Relaxed structures from a DFT study of Cu on Ge's site at the 90° Shockley partial in Ge (Fd-3m)

They can include metastable forms and reference structures, such as a clean host or a free molecule. Learned potentials proposed many of the starting structures, and made any amorphous part.

The defect in the dipole's cell (CuGe575, charge -1), relaxed in r2SCAN:
576
Lattice="19.6782 -19.7375 0.0104 21.9969 19.7375 -0.0297 0 0 16.0607" pbc="T T T"
Ge 20.501 -16.859 0.014
Ge 22.782 -16.019 0.013
Ge 15.731 -13.567 0.011
Ge 22.692 -13.56 0.009
Ge 18.05 -12.739 0.013
Ge 24.971 -12.691 0.007
Ge 11.009 -10.295 0.015
Ge 18.021 -10.271 0.008
Ge 24.947 -10.248 0.003
Ge 20.343 -9.451 0.007
Ge 20.376 -6.987 0.007
Ge 27.272 -6.988 -0.006
Ge 15.734 -6.159 0.002
Ge 22.7 -6.162 0.003
Ge 29.581 -6.189 0.017
Ge 8.613 -6.145 0.008
Ge 15.836 -3.689 0.003
Ge 22.807 -3.698 0.004
Ge 29.614 -3.743 0.025
Ge 3.83 -2.881 0.018
Ge 18.208 -2.878 0.002
Ge 25.137 -2.87 -0.008
Ge 18.521 -0.425 0.01
Ge 1.127 0.41 0.03
Ge 20.855 0.421 -0.01
Ge 35.521 2.817 0.003
Ge 7.67 2.918 -0.004
Ge 21.149 2.874 0
Ge 14.356 3.021 0.017
Ge 30.615 3.589 0.035
Ge 23.497 3.704 0
Ge 37.824 3.703 -0.005
Ge 16.659 3.766 0.003
Ge 30.639 6.093 0.007
Ge 16.722 6.203 0.007
Ge 23.604 6.165 -0.004
Ge 32.992 6.936 -0.013
Ge 19.029 7.005 -0.004
Ge 25.945 6.98 -0.002
Ge 12.157 9.459 -0.011
Ge 19.05 9.455 0.004
Ge 25.98 9.451 -0.011
Ge 14.457 10.252 0.025
Ge 21.355 10.277 0.013
Ge 28.315 10.259 0.007
Ge 21.319 12.732 -0.009
Ge 28.29 12.738 -0.008
Ge 16.732 13.498 -0.019
Ge 23.625 13.556 -0.017
Ge 23.524 16.017 -0.015
Ge 18.902 16.824 -0.022
Ge 3.494 -0.417 0.081
Ge 7.948 0.449 0.071
Ge 14.442 12.685 0.056
Ge 31.926 -2.986 0.152
Ge 13.924 0.643 0.275
Ge 32.485 -0.643 0.681
Ge 11.603 0.65 1.304
Ge 34.795 -0.636 1.724
Ge 11.04 3.003 1.841
Ge 12.199 -6.083 1.942
Ge 12.235 -3.577 1.874
Ge 24.34 0.409 1.937
Ge 8.712 7.071 1.938
Ge 17.043 -16.86 2.021
Ge 19.337 -16.019 2.023
Ge 19.231 -13.56 2.018
Ge 26.121 -13.524 1.999
Ge 14.5 -12.797 2.018
Ge 21.534 -12.733 2.015
Ge 14.504 -10.299 2.009
Ge 21.503 -10.273 2.011
Ge 28.375 -10.244 1.983
Ge 16.842 -9.465 2.019
Ge 30.688 -9.492 2.004
Ge 9.839 -9.437 2.024
Ge 23.806 -9.437 2.012
Ge 30.689 -7.074 2.01
Ge 16.878 -6.984 2.021
Ge 23.836 -6.984 2.01
Ge 9.845 -6.926 2.011
Ge 19.222 -6.17 2.017
Ge 26.146 -6.163 2.003
Ge 5.034 -3.692 2.033
Ge 19.329 -3.702 2.021
Ge 26.238 -3.706 2.005
Ge 35.228 -3.025 2.01
Ge 21.678 -2.873 2.009
Ge 28.551 -2.905 2.041
Ge 7.355 -2.828 2.043
Ge 14.679 -2.815 1.987
Ge 21.967 -0.417 1.99
Ge 28.805 -0.441 1.958
Ge 17.491 0.426 2.039
Ge 39.367 0.412 1.986
Ge 4.261 2.886 2.014
Ge 17.718 2.883 2.016
Ge 24.655 2.862 1.994
Ge 34.167 3.53 2
Ge 20.04 3.709 2.011
Ge 27.049 3.652 1.988
Ge 6.505 3.77 1.98
Ge 13.269 3.899 1.998
Ge 27.122 6.135 1.996
Ge 34.152 6.052 1.991
Ge 20.145 6.166 2.008
Ge 13.298 6.305 2.012
Ge 29.486 6.924 2.036
Ge 15.609 7.034 2.016
Ge 22.468 6.993 2.005
Ge 29.507 9.429 2.013
Ge 15.611 9.461 2.028
Ge 22.501 9.455 2.005
Ge 17.904 10.273 2.011
Ge 24.825 10.276 2
Ge 17.873 12.719 2.008
Ge 24.795 12.744 1.999
Ge 20.16 13.554 2
Ge 27.116 13.576 2.001
Ge 20.054 16.002 1.991
Ge 22.334 16.841 1.991
Ge 22.016 19.304 2.001
Ge 32.979 -6.284 2.104
Ge 15.178 -0.384 2.086
Ge 4.667 0.433 2.087
Ge 31.704 2.766 2.113
Ge 32.961 -3.86 2.162
Ge 7.082 -0.356 2.196
Ge 31.101 0.356 2.414
Ge 11.74 -0.356 3.607
Ge 35.76 0.349 3.828
Ge 11.13 -2.765 3.908
Ge 38.174 -0.445 3.938
Ge 27.663 0.39 3.94
Ge 9.883 3.857 3.861
Ge 9.87 6.281 3.921
Ge 20.51 -16.854 4.031
Ge 22.789 -16.011 4.032
Ge 15.723 -13.586 4.02
Ge 22.688 -13.559 4.023
Ge 18.044 -12.753 4.023
Ge 24.975 -12.726 4.017
Ge 11.008 -10.303 4.026
Ge 18.021 -10.285 4.021
Ge 24.939 -10.281 4.016
Ge 20.343 -9.461 4.02
Ge 27.231 -9.462 4
Ge 13.336 -9.43 4.007
Ge 20.378 -6.998 4.018
Ge 27.238 -7.033 4.01
Ge 13.354 -6.924 3.984
Ge 29.549 -6.304 4.014
Ge 22.698 -6.165 4.017
Ge 8.683 -6.057 4.03
Ge 15.715 -6.131 4.025
Ge 29.574 -3.897 4.026
Ge 36.342 -3.78 4.045
Ge 22.803 -3.706 4.013
Ge 15.791 -3.648 4.034
Ge 8.671 -3.534 4.023
Ge 3.8 -2.891 4.031
Ge 18.185 -2.862 4.028
Ge 25.124 -2.878 4.01
Ge 3.475 -0.426 4.036
Ge 25.349 -0.417 3.987
Ge 1.147 0.42 4.011
Ge 20.872 0.42 4.033
Ge 28.155 2.824 4.04
Ge 35.483 2.821 3.98
Ge 14.293 2.91 3.982
Ge 21.162 2.875 4.017
Ge 7.619 3.018 4.014
Ge 16.605 3.713 4.019
Ge 23.512 3.701 4.001
Ge 37.806 3.681 3.989
Ge 16.7 6.167 4.022
Ge 23.617 6.167 4.009
Ge 32.991 6.924 4.012
Ge 19.012 6.982 4.018
Ge 25.961 6.986 4.002
Ge 12.157 7.073 4.015
Ge 19.04 9.435 4.014
Ge 12.153 9.492 4.023
Ge 26 9.467 4.008
Ge 14.468 10.241 4.045
Ge 21.344 10.265 3.994
Ge 28.341 10.294 4.012
Ge 21.31 12.721 4.008
Ge 28.338 12.792 4.006
Ge 16.732 13.514 4.031
Ge 23.614 13.546 4.009
Ge 23.504 16.004 3.999
Ge 18.909 16.839 4.003
Ge 18.501 -0.409 4.087
Ge 14.033 0.447 4.064
Ge 30.633 6.085 4.084
Ge 14.459 12.663 4.078
Ge 31.805 -3.004 4.183
Ge 30.602 3.579 4.15
Ge 8.047 0.629 4.299
Ge 31.238 -0.651 4.719
Ge 10.358 0.642 5.34
Ge 28.916 -0.639 5.749
Ge 39.349 0.404 5.943
Ge 10.918 2.983 5.869
Ge 17.014 -16.869 6.033
Ge 19.317 -16.032 6.036
Ge 19.22 -13.57 6.034
Ge 26.121 -13.508 6.039
Ge 14.548 -12.743 6.027
Ge 21.525 -12.744 6.033
Ge 14.525 -10.264 6.013
Ge 21.491 -10.285 6.031
Ge 28.387 -10.255 6.002
Ge 23.794 -9.456 6.024
Ge 30.689 -9.461 6.041
Ge 9.839 -9.442 6.034
Ge 16.859 -9.448 6.025
Ge 16.891 -6.978 6.022
Ge 23.818 -7.007 6.025
Ge 30.686 -7.04 6.046
Ge 9.848 -6.936 6.032
Ge 19.233 -6.167 6.024
Ge 26.124 -6.2 6.019
Ge 12.195 -6.09 6.007
Ge 26.184 -3.762 6.022
Ge 5.017 -3.714 6.027
Ge 19.343 -3.705 6.023
Ge 12.224 -3.587 5.982
Ge 28.488 -3.018 6.008
Ge 21.69 -2.872 6.022
Ge 35.178 -2.927 6.031
Ge 7.318 -2.823 6.019
Ge 34.894 -0.458 5.952
Ge 21.984 -0.418 6.034
Ge 24.314 0.435 6.018
Ge 4.268 2.899 6.028
Ge 17.704 2.875 6.03
Ge 24.624 2.894 6.031
Ge 13.228 3.743 5.998
Ge 20.034 3.705 6.021
Ge 26.997 3.704 6.025
Ge 34.31 3.663 6.026
Ge 6.517 3.795 6.042
Ge 34.224 6.141 6.015
Ge 13.264 6.189 6.006
Ge 20.146 6.168 6.03
Ge 27.085 6.178 6.039
Ge 8.73 7.049 5.957
Ge 15.57 6.988 6.03
Ge 22.474 6.995 6.015
Ge 15.603 9.427 6.047
Ge 22.481 9.462 5.997
Ge 29.498 9.46 6.031
Ge 17.911 10.231 6.035
Ge 24.818 10.253 6.02
Ge 17.89 12.676 6.022
Ge 24.789 12.724 6.016
Ge 20.177 13.527 6.035
Ge 27.106 13.557 6.012
Ge 20.068 15.993 6.014
Ge 22.344 16.844 6.01
Ge 22.036 19.312 5.981
Ge 32.987 -6.27 6.092
Ge 32.96 -3.848 6.143
Ge 14.634 -2.814 6.066
Ge 6.803 -0.384 6.128
Ge 4.499 0.431 6.067
Ge 17.319 0.431 6.095
Ge 31.985 2.801 6.14
Ge 29.449 6.971 6.056
Ge 14.893 -0.346 6.203
Ge 32.616 0.387 6.434
Ge 10.228 -0.387 7.619
Ge 10.854 -2.8 7.913
Ge 27.945 0.354 7.851
Ge 36.043 0.376 7.925
Ge 9.888 3.845 7.911
Ge 20.501 -16.859 8.045
Ge 22.783 -16.02 8.044
Ge 15.731 -13.566 8.042
Ge 22.692 -13.56 8.04
Ge 18.05 -12.738 8.044
Ge 24.971 -12.693 8.038
Ge 11.004 -10.294 8.046
Ge 18.02 -10.269 8.039
Ge 24.948 -10.249 8.034
Ge 13.342 -9.455 8.024
Ge 20.342 -9.45 8.038
Ge 27.249 -9.431 8.01
Ge 13.378 -6.966 8
Ge 20.375 -6.986 8.038
Ge 27.273 -6.99 8.026
Ge 15.732 -6.16 8.031
Ge 22.7 -6.161 8.034
Ge 29.581 -6.191 8.049
Ge 8.616 -6.141 8.036
Ge 36.333 -3.808 8.012
Ge 8.533 -3.664 8.027
Ge 15.834 -3.69 8.033
Ge 22.806 -3.696 8.035
Ge 18.206 -2.879 8.031
Ge 25.137 -2.869 8.027
Ge 18.519 -0.426 8.04
Ge 25.518 -0.421 7.959
Ge 38.346 -0.449 7.987
Ge 20.853 0.42 8.018
Ge 28.198 2.824 7.989
Ge 35.523 2.815 8.034
Ge 7.671 2.922 8.023
Ge 21.147 2.876 8.035
Ge 14.353 3.018 8.046
Ge 23.482 3.738 8.036
Ge 37.825 3.704 8.026
Ge 16.654 3.764 8.034
Ge 30.638 6.096 8.046
Ge 16.72 6.199 8.035
Ge 9.865 6.266 7.966
Ge 32.991 6.937 8.019
Ge 12.165 7.038 8.011
Ge 19.019 7.009 8.04
Ge 25.913 7.017 8.043
Ge 12.17 9.459 8.02
Ge 19.121 9.459 8.028
Ge 28.304 10.264 8.033
Ge 21.349 12.646 8.028
Ge 28.298 12.743 8.026
Ge 16.741 13.493 8.022
Ge 23.629 13.548 8.035
Ge 23.526 16.011 8.015
Ge 18.909 16.817 8.019
Ge 29.615 -3.744 8.056
Ge 3.831 -2.881 8.051
Ge 3.493 -0.417 8.111
Ge 1.127 0.41 8.061
Ge 7.95 0.455 8.099
Ge 30.614 3.592 8.069
Ge 23.56 6.219 8.079
Ge 25.957 9.492 8.075
Ge 14.474 10.249 8.06
Ge 21.476 10.162 8.097
Ge 14.449 12.682 8.089
Ge 31.927 -2.987 8.184
Ge 13.921 0.64 8.306
Ge 32.485 -0.644 8.713
Ge 11.601 0.65 9.336
Ge 34.796 -0.638 9.753
Ge 12.231 -3.579 9.905
Ge 11.04 3.003 9.872
Ge 19.231 -13.559 10.048
Ge 26.123 -13.526 10.029
Ge 14.5 -12.796 10.048
Ge 21.534 -12.733 10.045
Ge 14.5 -10.298 10.04
Ge 21.502 -10.273 10.041
Ge 28.38 -10.246 10.013
Ge 16.839 -9.464 10.049
Ge 30.695 -9.495 10.033
Ge 23.805 -9.438 10.043
Ge 30.691 -7.075 10.04
Ge 23.836 -6.984 10.041
Ge 9.843 -6.926 10.042
Ge 19.22 -6.169 10.047
Ge 26.146 -6.165 10.034
Ge 12.196 -6.084 9.972
Ge 26.238 -3.709 10.035
Ge 35.23 -3.027 10.039
Ge 21.676 -2.871 10.039
Ge 14.673 -2.822 10.018
Ge 21.965 -0.412 10.02
Ge 28.806 -0.443 9.989
Ge 24.334 0.422 9.966
Ge 39.37 0.412 10.017
Ge 4.262 2.884 10.044
Ge 17.699 2.862 10.046
Ge 24.644 2.884 10.024
Ge 34.169 3.529 10.03
Ge 20.011 3.68 10.042
Ge 27.04 3.668 10.018
Ge 6.506 3.769 10.01
Ge 13.269 3.899 10.029
Ge 20.132 6.126 10.04
Ge 34.154 6.053 10.022
Ge 27.102 6.152 10.026
Ge 13.301 6.305 10.042
Ge 15.612 7.033 10.046
Ge 8.714 7.069 9.968
Ge 22.35 7.131 10.037
Ge 29.494 9.438 10.044
Cu 22.527 9.453 10.038
Ge 17.954 10.255 10.043
Ge 24.674 10.305 10.025
Ge 17.896 12.701 10.039
Ge 24.85 12.747 10.028
Ge 20.196 13.506 10.031
Ge 27.14 13.608 10.032
Ge 20.068 15.969 10.021
Ge 22.338 16.834 10.022
Ge 22.017 19.299 10.032
Ge 17.044 -16.86 10.051
Ge 19.337 -16.018 10.054
Ge 9.83 -9.436 10.055
Ge 16.875 -6.983 10.051
Ge 32.982 -6.286 10.133
Ge 5.052 -3.672 10.063
Ge 19.327 -3.7 10.051
Ge 28.552 -2.907 10.072
Ge 7.368 -2.811 10.073
Ge 15.169 -0.394 10.116
Ge 4.67 0.431 10.118
Ge 17.479 0.411 10.069
Ge 31.705 2.766 10.143
Ge 29.472 6.931 10.067
Ge 15.647 9.461 10.058
Ge 32.963 -3.862 10.192
Ge 7.091 -0.346 10.227
Ge 31.102 0.356 10.444
Ge 11.739 -0.356 11.64
Ge 11.131 -2.764 11.941
Ge 35.763 0.346 11.856
Ge 9.885 3.858 11.893
Ge 15.724 -13.586 12.05
Ge 24.975 -12.728 12.047
Ge 24.939 -10.282 12.045
Ge 20.342 -9.46 12.049
Ge 27.232 -9.464 12.028
Ge 13.332 -9.43 12.038
Ge 20.377 -6.997 12.048
Ge 27.238 -7.035 12.039
Ge 13.351 -6.924 12.015
Ge 29.549 -6.305 12.043
Ge 22.697 -6.164 12.046
Ge 22.802 -3.704 12.043
Ge 25.123 -2.876 12.037
Ge 38.178 -0.452 11.964
Ge 25.347 -0.416 12.011
Ge 1.148 0.418 12.041
Ge 27.662 0.391 11.966
Ge 35.484 2.819 12.009
Ge 14.289 2.907 12.014
Ge 21.159 2.876 12.043
Ge 7.619 3.021 12.047
Ge 16.599 3.71 12.049
Ge 23.496 3.734 12.025
Ge 37.806 3.681 12.019
Ge 23.571 6.222 11.989
Ge 9.873 6.281 11.952
Ge 32.99 6.925 12.04
Ge 18.998 6.986 12.036
Ge 25.927 7.023 12.017
Ge 12.16 7.073 12.046
Ge 25.97 9.509 11.979
Ge 21.454 10.144 11.971
Ge 28.326 10.3 12.046
Ge 21.34 12.631 12.031
Ge 28.346 12.796 12.032
Ge 23.617 13.534 12.017
Ge 23.506 15.994 12.029
Ge 18.914 16.829 12.023
Ge 20.51 -16.855 12.061
Ge 22.789 -16.013 12.061
Ge 22.688 -13.56 12.053
Ge 18.044 -12.752 12.053
Ge 11.002 -10.302 12.056
Ge 18.02 -10.284 12.05
Ge 8.686 -6.053 12.063
Ge 15.713 -6.132 12.057
Ge 29.574 -3.899 12.056
Ge 36.344 -3.784 12.073
Ge 15.788 -3.65 12.065
Ge 8.674 -3.531 12.054
Ge 3.801 -2.893 12.059
Ge 18.183 -2.864 12.061
Ge 3.475 -0.428 12.067
Ge 18.498 -0.41 12.117
Ge 14.031 0.446 12.094
Ge 20.87 0.418 12.065
Ge 28.153 2.825 12.062
Ge 30.632 6.087 12.106
Ge 16.696 6.162 12.056
Ge 19.103 9.44 12.058
Ge 12.163 9.492 12.051
Ge 14.481 10.238 12.069
Ge 14.464 12.661 12.106
Ge 16.739 13.509 12.05
Ge 31.805 -3.005 12.212
Ge 30.6 3.581 12.177
Ge 8.049 0.634 12.333
Ge 31.238 -0.652 12.748
Ge 10.357 0.642 13.373
Ge 28.915 -0.639 13.776
Ge 10.918 2.983 13.902
Ge 14.525 -10.264 14.043
Ge 28.387 -10.255 14.03
Ge 26.123 -6.201 14.047
Ge 12.194 -6.091 14.041
Ge 26.183 -3.762 14.049
Ge 12.223 -3.588 14.015
Ge 28.487 -3.018 14.036
Ge 7.317 -2.823 14.049
Ge 34.893 -0.458 13.981
Ge 24.314 0.434 14.038
Ge 39.35 0.403 13.97
Ge 24.624 2.895 14.042
Ge 13.228 3.743 14.03
Ge 20.033 3.704 14.05
Ge 26.997 3.704 14.044
Ge 34.224 6.14 14.042
Ge 13.263 6.189 14.04
Ge 20.144 6.168 14.043
Ge 27.085 6.178 14.031
Ge 8.73 7.049 13.988
Ge 22.472 6.995 14.047
Ge 17.904 10.232 14.045
Ge 24.814 10.252 14.032
Ge 17.889 12.676 14.045
Ge 24.789 12.723 14.031
Ge 20.176 13.525 14.022
Ge 27.106 13.556 14.038
Ge 20.067 15.992 14.035
Ge 22.344 16.842 14.035
Ge 22.037 19.311 14.011
Ge 17.014 -16.87 14.061
Ge 19.317 -16.033 14.066
Ge 19.22 -13.571 14.064
Ge 26.121 -13.508 14.07
Ge 14.548 -12.744 14.057
Ge 21.525 -12.744 14.062
Ge 21.491 -10.285 14.059
Ge 23.795 -9.457 14.052
Ge 30.688 -9.461 14.066
Ge 9.838 -9.443 14.068
Ge 16.859 -9.449 14.055
Ge 16.891 -6.979 14.052
Ge 23.818 -7.007 14.054
Ge 30.686 -7.04 14.075
Ge 9.847 -6.936 14.064
Ge 32.987 -6.27 14.116
Ge 19.233 -6.168 14.055
Ge 5.017 -3.715 14.056
Ge 19.343 -3.705 14.054
Ge 21.69 -2.873 14.053
Ge 35.178 -2.927 14.056
Ge 14.634 -2.814 14.099
Ge 21.984 -0.418 14.065
Ge 4.499 0.43 14.098
Ge 17.319 0.431 14.127
Ge 4.268 2.898 14.058
Ge 17.703 2.875 14.058
Ge 34.31 3.663 14.054
Ge 6.517 3.795 14.074
Ge 15.569 6.987 14.062
Ge 29.449 6.971 14.077
Ge 15.599 9.427 14.08
Ge 22.478 9.462 14.066
Ge 29.497 9.459 14.054
Ge 32.959 -3.847 14.171
Ge 6.803 -0.385 14.158
Ge 14.893 -0.346 14.234
Ge 31.985 2.8 14.165
Ge 32.614 0.387 14.462
Ge 10.227 -0.389 15.651
Ge 10.852 -2.802 15.945
Ge 27.945 0.352 15.878
Ge 9.885 3.843 15.943
Ge 27.249 -9.429 16.039
Ge 13.38 -6.966 16.031
Ge 36.329 -3.803 16.041
Ge 25.519 -0.422 15.984
Ge 38.342 -0.443 16.013
Ge 36.04 0.378 15.955
Ge 28.2 2.823 16.01
Ge 9.862 6.265 15.998
Ge 12.16 7.038 16.042
Ge 13.347 -9.455 16.055
Ge 8.529 -3.668 16.058
